Relaxed structures from a DFT study of an O vacancy holding one H in amorphous In-Ga-Zn oxide (In:Ga:Zn = 2:1:1)

They can include metastable forms and reference structures, such as a clean host or a free molecule. Learned potentials proposed many of the starting structures, and made any amorphous part.

A periodic cell (Ga18HIn36O98Zn18, charge +1), relaxed in HSE06:
171
Lattice="12.9428 0 0 0 12.9428 0 0 0 12.9428" pbc="T T T"
O 9.195 4.227 0.106
O 8.728 11.678 0.102
H 12.06 6.365 0.245
O 6.875 8.913 0.167
O 2.651 12.336 0.425
In 12.35 9.376 0.559
O 10.083 1.051 0.681
In 3.652 1.256 0.667
O 9.74 8.565 0.7
Zn 5.416 10.148 0.727
In 1.933 6.056 0.84
Zn 6.856 7.149 0.838
O 1.61 1.978 0.878
Zn 8.389 9.941 0.942
In 4.951 4.755 0.981
O 12.033 3.426 1.149
O 3.618 9.459 1.234
O 11.232 11.217 1.258
O 6.042 11.825 1.395
Ga 8.765 4.635 1.907
In 7.034 2.074 2.041
O 5.298 6.677 2.016
Zn 2.607 11.203 1.953
Zn 9.308 12.409 1.971
O 6.656 4.184 2.129
O 12.218 7.964 2.075
O 0.826 10.313 2.094
O 4.94 1.93 2.232
In 10.746 2.141 2.25
O 8.159 6.433 2.185
O 3.028 4.545 2.264
In 10.216 7.331 2.334
Ga 0.931 1.754 2.549
O 10.508 5.295 2.456
O 8.91 2.974 2.731
O 2.191 7.007 2.745
Ga 12.36 11.51 2.666
O 8.396 10.683 2.837
In 4.115 8.157 2.939
O 7.754 0.366 2.979
O 0.286 0.087 3.13
Zn 12.084 4.468 3.089
Ga 6.716 11.635 3.084
In 0.865 8.595 3.243
O 10.496 0.376 3.436
O 5.441 9.758 3.378
O 2.384 1.876 3.591
O 12.455 2.571 3.556
In 6.523 5.833 3.57
O 3.064 12.046 3.597
Ga 2.106 5.314 3.667
In 4.113 3.031 3.789
O 11.635 10.55 4.034
O 0.374 5.379 4.322
O 9.934 7.935 4.308
In 9.541 10.141 4.544
O 5.111 7.126 4.634
O 2.794 9.081 4.581
In 8.856 0.853 4.747
O 5.996 12.06 4.729
Ga 2.644 0.455 4.823
O 5.513 4.349 4.833
In 12.159 0.855 4.895
Zn 6.186 8.751 4.893
In 4.171 10.848 4.858
O 2.895 4.421 5.033
O 0.217 8.502 5.121
O 7.865 5.583 5.209
O 7.293 2.191 5.269
O 4.074 1.697 5.514
Zn 11.357 7.776 5.548
O 7.88 9.241 5.53
Zn 5.879 0.864 5.564
Zn 8.6 7.36 5.708
O 8.818 11.893 5.727
Ga 7.097 3.944 5.809
Ga 12.48 10.273 5.766
O 1.175 1.19 5.925
O 10.458 1.655 5.851
In 4.327 5.754 6.088
Ga 0.508 5.621 6.204
Ga 2.026 8.55 6.248
O 12.298 12.091 6.175
O 3.14 12.15 6.231
O 5.349 9.863 6.326
O 10.816 9.666 6.376
O 2.116 6.647 6.507
In 2.422 2.847 6.623
O 12.096 6.638 6.873
In 7.15 10.857 6.911
O 0.775 9.686 7.149
Zn 10.294 11.508 7.058
O 0.903 4.244 7.422
O 5.971 12.851 7.421
O 5.341 6.955 7.514
Zn 0.579 12.864 7.458
Ga 10.108 1.63 7.639
O 3.718 4.321 7.551
O 6.808 4.313 7.599
O 8.671 7.634 7.633
Ga 4.046 12.866 7.661
Ga 4.978 8.775 7.813
O 3.163 8.906 7.76
O 8.286 1.763 8.041
Zn 12.593 8.124 8.052
O 2.996 1.431 8.156
Zn 2.339 5.507 8.329
In 7.222 6.325 8.271
O 8.812 10.732 8.267
O 10.551 12.935 8.319
O 10.633 3.153 8.46
Zn 5.195 3.617 8.575
Ga 6.902 0.835 8.821
O 0.177 1.474 8.794
Ga 9.199 9 8.772
O 6.332 9.514 8.767
Zn 8.629 3.512 8.891
O 3.787 11.605 8.926
In 2.092 10.274 8.951
O 10.945 8.431 9.102
O 0.427 11.649 9.13
O 8.886 5.38 9.232
In 12.429 3.668 9.309
O 5.559 1.912 9.395
Zn 10.518 6.391 9.469
Ga 1.873 1.462 9.609
O 0.789 8.588 9.649
O 12.327 5.735 9.718
Zn 9.153 12.126 9.795
In 11.896 0.195 9.931
O 2.454 6.013 10.116
O 6.792 6.884 10.233
O 7.387 12.737 10.247
In 12.249 9.927 10.324
O 4.811 4.351 10.376
O 1.417 3.044 10.462
O 8.704 8.988 10.628
O 10.787 11.317 10.618
O 7.812 3.311 10.761
In 6.551 9.127 10.831
O 2.393 0.37 10.924
O 10.062 0.792 10.905
In 0.644 6.835 10.921
In 4.146 12.04 10.906
In 4.94 6.338 11.014
O 4.548 8.329 11.093
O 2.559 10.62 11.088
O 11.513 3.381 11.327
In 8.057 5.359 11.285
In 5.858 2.541 11.385
In 2.862 4.273 11.353
O 9.848 6.386 11.509
O 11.71 8.45 11.738
O 5.679 10.87 11.724
Ga 9.883 8.185 11.828
O 12.762 0.486 11.911
O 5.016 0.627 12.039
In 9.244 2.289 12.042
Ga 1.346 12.173 12.022
O 0.149 10.768 12.13
In 2.987 8.986 12.222
In 0.21 2.61 12.419
O 1.057 4.812 12.427
In 6.904 12.534 12.427
In 10.776 12.351 12.487
O 6.42 5.647 12.563
O 4.218 3.143 12.688
In 11.194 4.958 12.716
O 3.664 5.883 12.675
O 1.37 7.791 12.681
O 7.303 1.71 12.913
